Relaxed structures: I4/mmm In(001) on Cc Cu2GeS3(010)

11 cells of In(001) on 3 of Cu2GeS3(010), with [210] along [101]; the film is strained by +1.5% and −4.6% in the plane and +3.6% along its normal. The learned potential PET-MAD placed the film on the substrate, for up to three pairs of terminations. DFT then relaxed up to 6 Å on each side of the interface, with the rest of the substrate held and the rest of the film rigid, and the same atoms of each slab alone.

The interface (Cu48Ge24In55S72), relaxed in r2SCAN+rVV10:
199
Lattice="-4.3048 6.0674 0 -14.8969 -6.0674 0 0 0 46.08" pbc="T T F"
S -14.816 -3.732 6.646
S -16.951 -0.777 6.553
S -10.55 -0.777 6.553
S -4.15 -0.777 6.553
S -12.72 2.336 6.646
S -6.32 2.336 6.646
Ge -16.68 -2.809 7.234
Ge -10.279 -2.809 7.234
Ge -8.184 3.259 7.234
Cu -14.47 -5.828 7.341
Cu -12.375 0.239 7.341
Cu -5.974 0.239 7.341
Cu -16.032 -0.06 8.545
Cu -9.631 -0.06 8.545
Cu -3.231 -0.06 8.545
S -11.644 -3.826 8.602
Cu -13.814 -3.082 8.624
S -9.548 2.242 8.602
S -3.148 2.242 8.602
Cu -11.718 2.985 8.624
Cu -5.318 2.985 8.624
S -13.837 -0.78 8.695
S -7.436 -0.78 8.695
S -5.34 5.287 8.695
S -14.886 -3.848 10.52
Cu -17.044 -3.025 10.504
Cu -10.644 -3.025 10.504
S -17 -0.742 10.503
S -10.6 -0.742 10.503
S -4.199 -0.742 10.503
Ge -12.72 -0.128 10.473
Ge -6.319 -0.128 10.473
S -12.791 2.219 10.52
S -6.39 2.219 10.52
Cu -8.548 3.042 10.504
Ge -4.224 5.94 10.473
S -11.646 -3.791 12.392
Ge -13.758 -3.15 12.426
S -13.849 -0.809 12.371
S -7.449 -0.81 12.371
Cu -16.001 -0.001 12.4
Cu -9.601 -0.001 12.4
Cu -3.2 -0.001 12.4
S -9.55 2.277 12.392
S -3.15 2.277 12.392
Ge -11.662 2.917 12.426
Ge -5.261 2.917 12.426
S -5.353 5.258 12.371
S -14.874 -3.805 14.212
Cu -19.169 -0.002 14.22
Cu -12.768 -0.002 14.22
Cu -6.368 -0.002 14.22
S -12.778 2.263 14.212
S -6.377 2.263 14.212
Cu -17.016 -3.036 14.265
Cu -10.616 -3.036 14.265
S -17.026 -0.771 14.273
S -10.626 -0.771 14.273
S -4.225 -0.771 14.273
Cu -8.52 3.032 14.265
S -11.697 -3.843 16.114
Cu -13.849 -3.034 16.085
Cu -7.448 -3.034 16.085
S -13.798 -0.757 16.093
S -7.398 -0.757 16.093
Ge -15.91 -0.117 16.059
Ge -9.51 -0.117 16.059
Ge -3.109 -0.117 16.059
S -9.601 2.224 16.114
S -3.2 2.224 16.114
Cu -5.352 3.033 16.085
S -5.302 5.311 16.093
S -14.846 -3.791 17.977
Ge -16.958 -3.15 18.011
Ge -10.557 -3.15 18.011
S -17.049 -0.809 17.956
S -10.649 -0.81 17.956
S -4.248 -0.81 17.956
Cu -12.801 -0.001 17.985
Cu -6.4 -0.001 17.985
Cu 0 -0.001 17.985
S -12.751 2.277 17.977
S -6.35 2.277 17.977
Ge -8.462 2.917 18.011
S -11.673 -3.805 19.797
Cu -15.968 -0.002 19.805
Cu -9.568 -0.002 19.805
Cu -3.167 -0.002 19.805
S -9.578 2.263 19.797
S -3.177 2.263 19.797
Cu -13.816 -3.036 19.85
S -13.826 -0.771 19.858
S -7.425 -0.771 19.858
Cu -11.72 3.032 19.85
Cu -5.32 3.032 19.85
S -5.329 5.297 19.858
Ge -19.11 -0.117 21.644
Ge -12.71 -0.117 21.644
Ge -6.309 -0.117 21.644
S -14.897 -3.843 21.699
Cu -10.648 -3.034 21.67
S -16.999 -0.757 21.678
S -10.598 -0.757 21.678
S -4.197 -0.757 21.678
S -12.801 2.224 21.699
S -6.401 2.224 21.699
Cu -8.553 3.033 21.67
Cu -2.152 3.033 21.67
S -11.644 -3.784 23.543
S -13.847 -0.801 23.548
Cu -15.951 0.032 23.524
S -5.381 5.255 23.52
Ge -13.759 -3.148 23.593
S -7.448 -0.799 23.557
Cu -9.585 0.013 23.569
Cu -3.201 0.007 23.567
S -9.535 2.282 23.57
S -3.15 2.267 23.551
Ge -11.655 2.914 23.61
Ge -5.256 2.916 23.594
S -17.027 -0.791 25.315
Cu -19.145 -0.017 25.326
S -14.908 -3.813 25.366
Cu -10.617 -3.003 25.405
S -10.654 -0.748 25.415
Cu -6.302 0.011 25.379
S -12.796 2.276 25.412
S -6.355 2.288 25.42
Cu -2.159 3.032 25.446
Cu -8.511 3.056 25.448
S -4.167 -0.753 25.46
Cu -12.802 -0.01 25.455
Cu -13.61 -2.868 26.98
Cu -7.19 -2.855 27.026
Cu -4.982 3.197 26.994
S -11.657 -3.894 27.202
S -7.475 -0.655 27.205
S -5.25 5.394 27.249
S -14.011 -0.711 27.251
Ge -16.283 -0.133 27.314
Ge -9.722 -0.077 27.335
S -9.523 2.225 27.3
Ge -3.199 -0.103 27.383
S -3.031 2.201 27.36
In -18.343 -0.159 29.261
In -6.767 0.158 29.628
In -8.06 -3.073 29.707
In -5.709 3.081 29.694
In -11.232 -3.723 29.789
In -10.685 -0.777 29.786
In -13.614 -0.042 29.793
In -14.209 -3.186 29.866
In -3.969 -0.837 29.883
In -2.18 2.186 29.937
In -9.086 2.308 29.948
In -3.332 4.309 31.814
In -8.661 -0.385 32.041
In -1.875 -0.727 32.105
In -16.017 0.307 32.232
In -11.526 1.192 32.316
In -4.255 1.302 32.3
In -5.865 -1.868 32.423
In -13.317 -1.577 32.513
In -14.856 -4.36 32.651
In -10.11 -3.064 32.651
In -7.239 2.328 32.681
In -12.512 -3.676 34.928
In -8.058 -2.573 34.928
In -15.432 -2.021 34.928
In -10.978 -0.918 34.928
In -18.352 -0.366 34.928
In -6.524 0.185 34.928
In -13.897 0.737 34.928
In -2.069 1.288 34.928
In -9.443 1.84 34.928
In -4.989 2.943 34.928
In -7.909 4.598 34.928
In -14.742 -4.234 37.329
In -10.287 -3.131 37.329
In -5.833 -2.028 37.329
In -13.207 -1.476 37.329
In -8.753 -0.373 37.329
In -16.127 0.179 37.329
In -4.299 0.73 37.329
In -11.673 1.282 37.329
In -7.218 2.385 37.329
In -2.764 3.488 37.329
In -5.684 5.143 37.329
In -12.513 -3.679 39.744
In -8.059 -2.575 39.744
In -15.433 -2.024 39.744
In -10.979 -0.921 39.744
In -18.353 -0.369 39.744
In -6.525 0.182 39.744
In -13.898 0.734 39.744
In -2.071 1.286 39.744
In -9.444 1.837 39.744
In -4.99 2.94 39.744
In -7.91 4.595 39.744

The strained slab of I4/mmm In(001) alone (In55), relaxed in r2SCAN+rVV10:
55
Lattice="-4.3048 6.0674 0 -14.8969 -6.0674 0 0 0 23.04" pbc="T T F"
In -12.514 -3.721 6.634
In -8.057 -2.614 6.633
In -15.417 -2.07 6.637
In -10.98 -0.959 6.632
In -18.349 -0.415 6.638
In -6.526 0.143 6.632
In -13.903 0.698 6.629
In -2.081 1.255 6.64
In -9.446 1.799 6.634
In -4.997 2.905 6.635
In -7.911 4.559 6.631
In -14.737 -4.273 9.067
In -10.281 -3.164 9.065
In -5.832 -2.061 9.069
In -13.199 -1.51 9.072
In -8.75 -0.406 9.069
In -16.119 0.143 9.07
In -4.298 0.698 9.072
In -11.669 1.248 9.065
In -7.218 2.352 9.067
In -2.76 3.456 9.068
In -5.683 5.111 9.068
In -12.479 -3.676 11.524
In -8.025 -2.572 11.524
In -15.399 -2.021 11.524
In -10.945 -0.918 11.524
In -18.319 -0.366 11.524
In -6.491 0.186 11.524
In -13.865 0.737 11.524
In -2.037 1.289 11.524
In -9.411 1.84 11.524
In -4.956 2.943 11.524
In -7.876 4.598 11.524
In -14.709 -4.233 13.925
In -10.255 -3.13 13.925
In -5.801 -2.027 13.925
In -13.174 -1.476 13.925
In -8.72 -0.372 13.925
In -16.094 0.179 13.925
In -4.266 0.731 13.925
In -11.64 1.282 13.925
In -7.186 2.386 13.925
In -2.732 3.489 13.925
In -5.651 5.143 13.925
In -12.481 -3.678 16.34
In -8.026 -2.575 16.34
In -15.4 -2.023 16.34
In -10.946 -0.92 16.34
In -18.32 -0.369 16.34
In -6.492 0.183 16.34
In -13.866 0.734 16.34
In -2.038 1.286 16.34
In -9.412 1.838 16.34
In -4.957 2.941 16.34
In -7.877 4.596 16.34
